Relaxed structures: amorphous Ta45Hf33Al22 oxide

A learned potential made each cell by melting and quenching, and DFT then relaxed it at 0 K.

A cell of the glass, with its volume free (Al7Hf11O70Ta15), relaxed in r2SCAN+rVV10:
103
Lattice="11.1624 0 0 0 11.1624 0 0 0 11.1624" pbc="T T T"
Al 2.474 5.125 0
O 3.242 6.715 0.01
O 0.772 5.467 0.337
Ta 10.541 9.446 0.38
O 5.63 0.513 0.54
O 8.33 2.217 0.6
O 8.953 10.412 0.593
O 6.835 4.855 0.888
Ta 1.338 0.66 0.971
O 0.219 2.214 1.035
O 10.123 7.763 1.001
O 2.88 10.306 0.981
Ta 3.116 8.383 1.062
O 3.076 4.086 1.319
Ta 9.683 3.061 1.581
O 0.392 10.383 1.876
Hf 0.101 6.371 2.011
O 4.702 7.861 2.017
O 2.621 1.398 2.162
O 10.093 4.815 2.151
O 1.771 7.76 2.24
Al 6.659 4.425 2.556
Ta 3.572 2.912 2.664
O 5.398 3.2 2.721
O 7.904 7.608 2.829
O 9.899 1.869 3.004
O 8.159 3.658 3.097
Ta 6.085 7.773 3.392
O 10.656 7.824 3.476
O 5.713 9.63 3.639
O 0.999 5.573 3.724
O 6.056 5.72 3.682
O 3.025 9.741 3.659
O 4.619 0.995 3.843
Hf 1.171 9.015 3.981
O 7.274 1.533 4.314
O 2.677 3.376 4.263
Ta 9.049 7.7 4.521
Ta 8.946 2.53 4.558
Ta 4.401 10.417 4.787
O 10.729 3.385 5.022
Ta 1.159 4.302 5.019
O 4.942 7.425 5.127
O 7.264 8.102 5.058
Ta 5.703 1.942 5.202
O 1.677 7.711 5.311
O 0.864 10.563 5.303
O 9.516 0.92 5.434
O 5.487 3.735 5.397
O 9.64 9.208 5.43
Al 5.482 5.524 5.45
O 9.338 6.269 5.71
O 8.232 3.675 5.987
O 4.152 0.904 6.123
O 3.291 9.521 6.23
O 5.824 9.974 6.219
O 4.001 5.503 6.483
Hf 3.253 7.427 6.489
Al 6.249 8.081 6.509
Ta 10.166 10.739 6.518
O 6.764 6.096 6.571
O 1.617 4.802 6.734
Al 1.814 10.285 6.792
O 6.632 1.462 6.865
Ta 8.458 5.189 7.121
O 0.102 0.827 7.536
O 0.441 9.397 7.51
O 4.976 7.849 7.726
O 7.461 8.697 7.664
O 8.811 10.803 7.743
Al 3.79 1.212 7.825
Hf 6.768 10.76 7.91
O 2.383 2.384 8.037
Hf 3.306 4.279 8.038
O 10.029 4.442 7.959
O 4.76 2.784 8.132
O 2.459 11.102 8.21
Al 6.503 2.563 8.273
O 2.614 7.435 8.415
O 7.273 4.099 8.576
O 4.914 0.184 8.781
O 8.484 6.379 8.774
Ta 1.089 1.275 9.044
O 0.021 6.457 8.967
Hf 0.832 8.174 9.043
O 7.244 1.36 9.298
O 4.514 5.227 9.351
Hf 8.085 8.29 9.426
O 0.118 2.755 9.584
O 1.963 4.569 9.562
Ta 11.019 4.696 9.596
Hf 4.614 7.189 9.553
O 10.03 8.873 9.716
O 7.052 9.988 9.858
Hf 7.516 5.19 10.276
O 6.582 7.089 10.251
O 0.344 0.03 10.481
O 2.58 1.188 10.588
O 4.239 8.962 10.558
Hf 4.186 10.979 10.63
O 9.445 4.581 10.717
O 1.273 8.676 10.911
Hf 7.488 0.52 11.069

A cell of the glass, with its volume free (Al7Hf11O70Ta15), relaxed in r2SCAN+rVV10:
103
Lattice="10.8836 0 0 0 10.8836 0 0 0 10.8836" pbc="T T T"
O 2.39 0.279 0.021
O 3.311 3.383 0.046
O 0.73 4.182 0.037
O 9.869 6.774 0.493
O 4.238 8.658 0.489
O 7.373 0.365 0.982
Ta 10.561 8.419 0.959
O 10.317 2.359 1.221
O 2.48 6.341 1.199
O 6.687 2.833 1.445
Al 5.816 8.274 1.405
Hf 3.909 10.56 1.361
O 9.378 9.848 1.454
O 7.581 5.369 1.606
O 4.065 1.502 2.179
O 7.51 8.103 2.155
O 5.661 9.88 2.188
O 3.998 4.512 2.269
O 0.738 8.157 2.433
Al 3.722 6.224 2.467
O 5.368 6.892 2.453
O 1.615 2.79 2.802
Hf 7.6 10.365 2.796
Ta 3.392 2.991 3.138
Ta 7.333 6.385 3.105
O 9.324 6.499 3.106
O 8.853 1.222 3.168
Hf 10.531 2.468 3.241
O 2.875 9.958 3.244
Hf 7.422 2.758 3.29
O 9.112 3.893 3.431
O 6.472 0.979 3.911
O 6.482 4.575 3.921
O 3.056 6.821 3.993
Hf 1.56 8.357 4.211
O 7.152 9.17 4.5
Al 3.418 0.054 4.603
Ta 9.929 5.579 4.629
O 3.731 1.778 4.736
O 0.237 4.009 4.773
O 3.552 4.231 4.783
O 0.116 9.676 4.812
O 0.373 6.796 4.961
O 0.001 1.53 5.05
O 7.999 6.208 5.071
O 7.634 2.697 5.443
Al 3.91 5.968 5.388
Al 6.602 1.26 5.644
O 5.224 7.245 5.56
O 4.47 9.978 5.672
O 2.153 0.084 5.859
Hf 7.121 4.564 5.924
Ta 6.145 8.869 5.991
O 2.191 8.373 6.247
Ta 0.222 10.833 6.303
Hf 3.722 3.037 6.449
Ta 10.821 3.035 6.54
O 9.359 4.669 6.459
O 5.153 4.689 6.553
O 2.735 5.793 6.723
O 6.786 10.75 6.66
O 5.47 1.979 6.775
O 1.727 2.933 6.823
O 7.493 8.193 7.185
O 9.711 9.772 7.157
O 10.189 1.403 7.292
Hf 3.115 9.86 7.353
O 10.708 7.352 7.562
Ta 1.693 7.008 7.657
O 7.261 4.31 7.957
O 3.626 0.922 8.114
Ta 9.116 8.289 8.105
O 1.246 10.371 8.1
O 5.62 6.627 8.187
O 5.021 9.448 8.193
Hf 5.764 0.575 8.386
O 10.393 3.667 8.427
Al 8.973 4.738 8.383
O 3.817 3.561 8.469
Ta 5.327 4.844 8.631
O 2.856 8.195 8.66
O 8.685 6.428 8.816
O 1.542 5.935 9.21
O 7.358 10.632 9.218
O 5.947 2.468 9.384
O 1.401 2.03 9.546
Hf 4.724 7.836 9.545
Ta 3.304 1.832 9.867
O 4.06 5.85 9.886
O 9.116 8.915 9.923
Al 1.065 10.612 9.855
O 8.59 1.933 10.055
O 10.449 0.536 10.202
Ta 10.576 2.677 10.287
O 8.822 4.315 10.252
O 6.404 4.925 10.275
O 4.723 0.582 10.456
Ta 7.185 3.165 10.606
O 0.864 9.005 10.568
Ta 8.609 10.822 10.567
Ta 2.366 5.1 10.724
O 6.477 7.689 10.675
Hf 8.034 6.345 10.775

A cell of the glass, with its volume free (Al8Hf10O67Ta14), relaxed in r2SCAN+rVV10:
99
Lattice="10.8429 0 0 0 10.8429 0 0 0 10.8429" pbc="T T T"
O 10.384 4.515 0.25
Ta 10.114 6.391 0.198
O 9.414 8.267 0.333
O 8.124 5.972 0.406
O 1.647 2.383 0.663
O 2.885 8.131 0.837
Hf 0.716 8.911 0.942
O 4.417 6.042 1.093
O 6.451 8.347 1.052
O 10.493 10.544 1.109
Al 6.349 10.123 1.262
O 8.716 2.616 1.455
O 6.647 4.286 1.511
O 4.102 3.441 1.627
O 4.593 10.015 1.62
O 0.113 6.985 1.862
Hf 4.606 7.945 1.907
Hf 9.345 0.81 2.142
Al 1.655 2.229 2.377
Ta 5.032 4.826 2.529
O 7.586 10.496 2.46
O 1.624 9.396 2.631
Ta 8.153 3.793 2.79
O 2.824 1.031 2.914
O 0.126 1.723 3.026
O 1.88 3.814 3.092
O 9.35 5.146 3.176
O 5.713 6.688 3.193
Al 10.26 6.664 3.456
O 9.071 7.97 3.644
O 3.96 8.473 3.734
Ta 2.8 10.261 3.818
O 6.492 4.253 3.897
O 8.357 2.375 4.025
O 9.701 10.735 4.001
O 3.919 5.265 4.092
Ta 8.263 9.471 4.374
O 0.705 6.607 4.614
Al 0.234 0.986 4.659
Ta 2.753 3.744 4.708
O 6.532 8.613 4.729
O 4.302 2.684 4.801
Ta 5.14 7.359 4.963
O 1.445 10.557 5.029
O 1.551 2.276 5.201
O 4.269 10.724 5.174
O 7.454 0.295 5.397
Al 6.683 4.331 5.657
O 3.419 7.449 5.907
Ta 8.261 1.844 6
O 10.169 1.751 6.014
O 8.404 4.023 6.113
O 5.913 5.86 6.117
O 9.134 9.081 6.065
Ta 4.797 1.333 6.222
O 6.379 2.676 6.27
O 2.067 4.594 6.304
Hf 1.597 6.594 6.315
O 8.209 6.616 6.898
O 5.435 8.159 7.002
O 3.3 1.859 7.097
Hf 1.311 2.411 7.225
O 10.671 6.648 7.203
O 1.7 8.567 7.338
Hf 9.311 5.017 7.64
Al 6.654 7.021 7.607
Ta 9.44 8.129 7.646
O 5.762 0.618 7.747
Ta 3.665 8.312 7.797
O 8.467 1.207 7.903
O 0.654 0.704 8.031
O 0.047 3.79 8.193
O 2.938 6.558 8.307
O 7.687 8.512 8.443
Al 1.362 9.966 8.428
O 3.292 10.14 8.35
O 10.335 9.525 8.634
O 8.138 4.199 8.901
Al 9.8 0.448 8.992
O 2.179 2.842 9.077
O 9.367 6.672 9.198
Ta 6.921 0.848 9.262
O 6.453 6.367 9.252
O 4.293 8.207 9.644
O 4.795 4.208 9.814
O 10.272 1.808 10.04
O 6.697 2.427 10.129
Ta 0.538 3.234 10.143
O 8.409 10.818 10.074
Hf 6.789 4.536 10.245
O 1.678 9.909 10.229
Hf 2.903 6.515 10.337
O 0.943 7.112 10.305
Hf 7.639 7.766 10.372
O 5.925 10.455 10.394
O 3.897 1.272 10.458
Hf 3.709 10.11 10.471
Ta 3.511 3.098 10.594
O 2.228 4.696 10.684

A cell of the glass, with its volume free (Al7Hf11O70Ta15), relaxed in r2SCAN+rVV10:
103
Lattice="11.053 0 0 0 11.053 0 0 0 11.053" pbc="T T T"
O 3.796 1.612 0.006
O 1.214 2.612 0.055
O 10.998 0.063 0.3
O 9.737 2.211 0.321
O 2.726 5.291 0.28
O 0.305 7.381 0.333
O 8.757 8.445 0.376
Ta 0.547 9.279 0.709
Ta 5.279 2.472 0.792
O 7.318 3.292 0.889
O 5.739 8.609 0.893
O 8.202 0.294 1.023
Al 3.959 8.982 1.283
Hf 7.448 9.525 1.318
Hf 4.284 5.739 1.533
O 2.122 9.419 1.618
Ta 0.353 1.789 1.686
Al 7.502 4.891 1.745
O 6.09 1.289 1.949
O 4.43 3.59 2.143
O 6.112 5.784 2.227
O 10.492 9.277 2.19
O 4.336 10.378 2.231
O 0.186 3.515 2.337
O 3.699 7.539 2.318
O 1.879 1.024 2.355
O 9.059 5.269 2.405
Hf 7.972 1.911 2.497
O 10.008 1.02 2.79
O 0.498 6.201 3.124
O 6.918 3.597 3.242
O 7.877 9.676 3.365
Ta 2.952 10.672 3.444
Ta 10.416 4.753 3.611
O 3.854 5.539 3.654
Hf 10.411 10.253 3.943
Ta 5.263 4.189 3.961
O 9.179 3.165 4.145
Al 3.577 7.295 4.198
O 1.195 10.514 4.3
O 3.919 0.839 4.392
O 7.367 1.231 4.357
Al 0.361 7.115 4.595
O 3.442 9.11 4.572
O 0.649 3.744 4.875
O 10.384 8.494 4.961
O 6.001 5.363 5.194
Hf 7.519 10.411 5.174
O 4.628 3.026 5.261
O 10.163 5.991 5.304
O 2.03 6.944 5.258
O 9.445 0.188 5.445
O 4.811 7.494 5.631
Ta 8.403 2.356 5.727
O 5.646 10.342 5.783
Ta 3.974 1.44 6.217
O 7.392 3.555 6.497
O 2.332 2.233 6.603
Ta 0.728 3.235 6.623
Ta 4.428 9.182 6.635
O 10.07 2.461 6.732
O 7.621 6.75 6.682
O 3.121 10.706 6.705
Hf 9.462 7.537 6.762
O 8.514 9.349 6.814
Ta 5.881 6.212 6.856
O 7.709 0.777 7.005
O 0.884 4.996 7.291
Ta 1.929 6.612 7.259
O 0.449 7.836 7.326
O 3.742 5.82 7.356
Al 9.327 10.922 7.369
O 0.02 10.654 7.47
O 5.165 1.516 7.613
O 2.834 8.438 7.617
O 5.444 7.843 7.984
Ta 1.537 9.891 8.146
O 5.117 10.108 8.377
O 5.927 5.096 8.484
Hf 6.579 0.505 8.747
O 0.754 2.607 8.658
O 9.342 7.13 8.75
O 2.304 0.356 9.018
O 3.328 3.455 8.983
O 8.78 3.649 9.048
O 8.872 0.309 9.131
O 2.094 6.395 9.217
Hf 3.958 5.338 9.418
Ta 2.433 2.059 9.764
Hf 7.05 4.055 9.85
O 0.909 9.269 9.757
Hf 10.476 3.351 9.915
Ta 5.312 8.708 9.88
O 6.346 2.058 10.006
O 6.731 10.036 10.22
O 10.858 5.171 10.499
O 4.821 6.851 10.467
Hf 9.403 6.766 10.61
O 3.711 9.287 10.556
Al 9.36 0.546 10.794
Al 1.3 6.07 10.755
O 5.163 4.308 10.89
O 7.845 5.562 11.022

A cell of the glass, with its volume free (Al7Hf11O70Ta15), relaxed in r2SCAN+rVV10:
103
Lattice="10.9809 0 0 0 10.9809 0 0 0 10.9809" pbc="T T T"
Al 8.565 4.817 0
O 10.29 4.998 0.04
O 2.023 3.645 0.065
O 10.557 7.871 0.086
O 7.428 6.051 0.516
O 8.222 3.257 0.749
O 4.776 4.003 0.711
O 2.395 1.15 0.757
O 2.719 6.103 0.814
Ta 8.967 1.574 0.868
O 7.561 0.278 1.109
O 5.517 7.531 1.057
Ta 6.563 9.69 1.126
O 10.88 1.685 1.244
Hf 0.85 4.96 1.219
O 8.13 8.452 1.195
Al 0.918 0.079 1.383
Hf 3.463 8.28 1.378
O 10.38 10.153 1.352
O 2.209 9.797 1.572
O 4.678 9.969 1.551
Ta 10.154 8.359 1.911
O 5.237 1.49 2.02
O 0.502 6.796 2.12
Hf 3.542 0.59 2.335
Ta 7.094 6.929 2.321
O 8.98 6.393 2.442
Hf 5.042 3.349 2.583
O 10.619 4.047 2.705
O 6.252 5.249 2.736
O 8.976 1.716 2.889
O 6.462 8.771 2.98
O 1.156 0.491 3.23
O 3.198 2.654 3.189
O 1.963 5.059 3.157
O 3.071 7.706 3.308
Hf 10.958 2.145 3.389
O 0.599 8.767 3.424
O 9.104 8.93 3.547
Al 9.516 5.162 3.606
Ta 1.436 6.941 3.882
O 6.407 2.874 4.06
O 3.495 10.816 4.19
O 4.517 4.462 4.336
O 7.476 0.028 4.395
O 7.332 6.96 4.356
Ta 7.905 1.856 4.567
O 8.365 4.289 4.614
O 10.581 6.123 4.585
Ta 7.639 9.055 4.639
Ta 2.711 4.068 4.693
Hf 6.421 5.117 4.815
Hf 1.689 9.905 4.848
O 1.192 2.843 4.984
O 9.86 2.017 5.102
O 2.032 5.762 5.462
O 5.129 6.599 5.552
O 5.806 9.418 5.635
Al 4.536 10.666 5.592
O 1.093 8.01 5.655
O 3.385 9.393 6.143
O 1.01 0.13 6.305
O 8.383 8.739 6.337
O 4.805 1.16 6.417
O 7.659 1.816 6.412
Hf 0.063 6.332 6.51
O 3.283 3.692 6.62
Ta 4.744 7.994 6.601
Hf 0.033 2.502 6.722
O 6.316 4.328 6.754
O 9.05 5.861 6.931
O 0.579 4.493 7.109
O 10.002 0.894 7.569
Ta 8.027 4.499 7.632
O 3.367 7.209 7.643
Hf 4.862 2.552 7.729
O 9.335 3.184 7.795
Al 7.666 8.881 7.924
Al 2.167 4.181 7.973
O 6.074 7.993 7.973
O 1.714 9.257 8.206
Ta 0.44 10.633 8.194
O 7.417 10.59 8.191
Ta 8.139 1.28 8.254
O 1.406 2.507 8.323
O 0.171 7.151 8.431
O 6.685 2.491 8.661
O 10.032 9.546 8.713
Ta 2.104 7.542 8.943
O 3.894 1.236 9.112
O 3.584 3.601 9.099
O 2.124 5.567 9.141
O 8.263 7.738 9.159
O 7.798 5.048 9.36
Al 9.953 7.959 9.479
O 4.915 6.029 9.684
O 1.049 0.484 9.771
O 9.006 1.296 9.983
Ta 2.407 1.935 9.969
Hf 6.468 7.19 10.106
O 6.296 9.229 10.335
O 2.993 8.227 10.386
Ta 3.664 4.971 10.589

A cell of the glass, with its volume free (Al7Hf11O70Ta15), relaxed in r2SCAN+rVV10:
103
Lattice="10.947 0 0 0 10.947 0 0 0 10.947" pbc="T T T"
O 8.021 9.496 0.012
O 9.381 6.159 0.084
O 10.885 0.157 0.162
O 1.654 8.66 0.177
O 8.646 2.803 0.279
O 3.311 5.182 0.26
O 4.483 9.378 0.431
Hf 6.623 2.481 0.538
O 2.657 0.105 0.74
Ta 8.054 7.77 0.677
O 10.117 8.467 0.763
Ta 0.502 7.104 0.995
O 0.937 5.076 1.059
O 4.757 1.5 1.183
Hf 9.78 4.363 1.177
O 6.235 7.545 1.177
Hf 2.958 9.196 1.756
O 2.721 3.187 2.131
O 2.206 7.211 2.054
Hf 3.252 5.269 2.219
O 6.517 2.662 2.529
O 10.733 3.303 2.525
O 10.452 6.408 2.485
O 8.388 4.66 2.624
O 8.162 7.737 2.681
Ta 4.424 2.16 2.959
Hf 6.057 7.777 3.125
O 4.523 9.219 3.097
O 4.627 4.04 3.34
O 4.561 6.401 3.301
O 1.953 9.783 3.424
O 0.464 1.141 3.468
Ta 1.34 2.871 3.494
O 8.619 1.223 3.552
O 1.964 4.926 3.737
Hf 7.909 3.083 3.932
O 5.281 0.866 4.037
O 2.839 1.636 4.013
Hf 9.036 6.396 3.977
Al 5.382 5.203 4.536
O 6.793 6.363 4.487
Al 4.989 10.177 4.534
O 10.259 9.904 4.599
Ta 0.989 10.767 4.631
O 6.467 9.186 4.656
O 9.108 4.534 5.136
O 0.175 6.217 5.114
Ta 8.932 0.307 5.179
O 6.374 3.819 5.207
Ta 2.067 6.092 5.238
O 2.872 7.726 5.216
O 0.743 3.251 5.314
O 8.952 7.67 5.443
O 7.856 1.978 5.746
O 3.923 5.173 5.692
O 10.385 1.038 6.014
O 4.037 10.008 6.042
O 4.311 2.377 6.309
Ta 10.585 4.631 6.319
Hf 7.321 8.273 6.296
O 1.764 0.357 6.371
O 7.97 10.309 6.525
Al 3.766 8.343 6.637
Ta 6.314 2.607 6.821
O 1.714 5.091 6.846
O 5.344 7.666 6.89
O 5.754 0.786 7.128
Al 0.642 1.805 7.066
Ta 3.471 3.93 7.165
Hf 3.629 0.628 7.437
O 10.249 3.147 7.445
O 2.216 2.535 7.468
O 7.555 6.507 7.598
O 10.223 5.889 7.714
O 2.443 8.024 7.766
O 5.318 3.969 7.881
O 7.502 2.092 8.271
O 7.041 8.894 8.306
Hf 7.017 10.85 8.545
Al 6.16 7.323 8.581
O 0.271 1.403 8.8
O 4.802 10.304 8.815
O 8.218 4.244 9.035
O 3.09 4.484 8.991
Ta 8.784 5.92 8.973
O 10.491 8.932 9.088
O 1.993 10.301 9.072
Hf 9.33 2.392 9.223
Ta 1.343 8.483 9.213
O 8.881 0.345 9.359
O 3.416 1.334 9.418
O 4.857 6.579 9.352
Al 4.593 5.028 9.943
O 7.427 6.997 9.947
O 10.627 4.05 9.998
O 1.015 6.567 9.989
Ta 1.44 0.858 10.288
Ta 1.548 4.513 10.258
O 6.309 0.781 10.357
Al 9.676 9.989 10.395
Ta 4.463 0.103 10.577
O 1.697 2.712 10.756
O 5.722 3.972 10.755
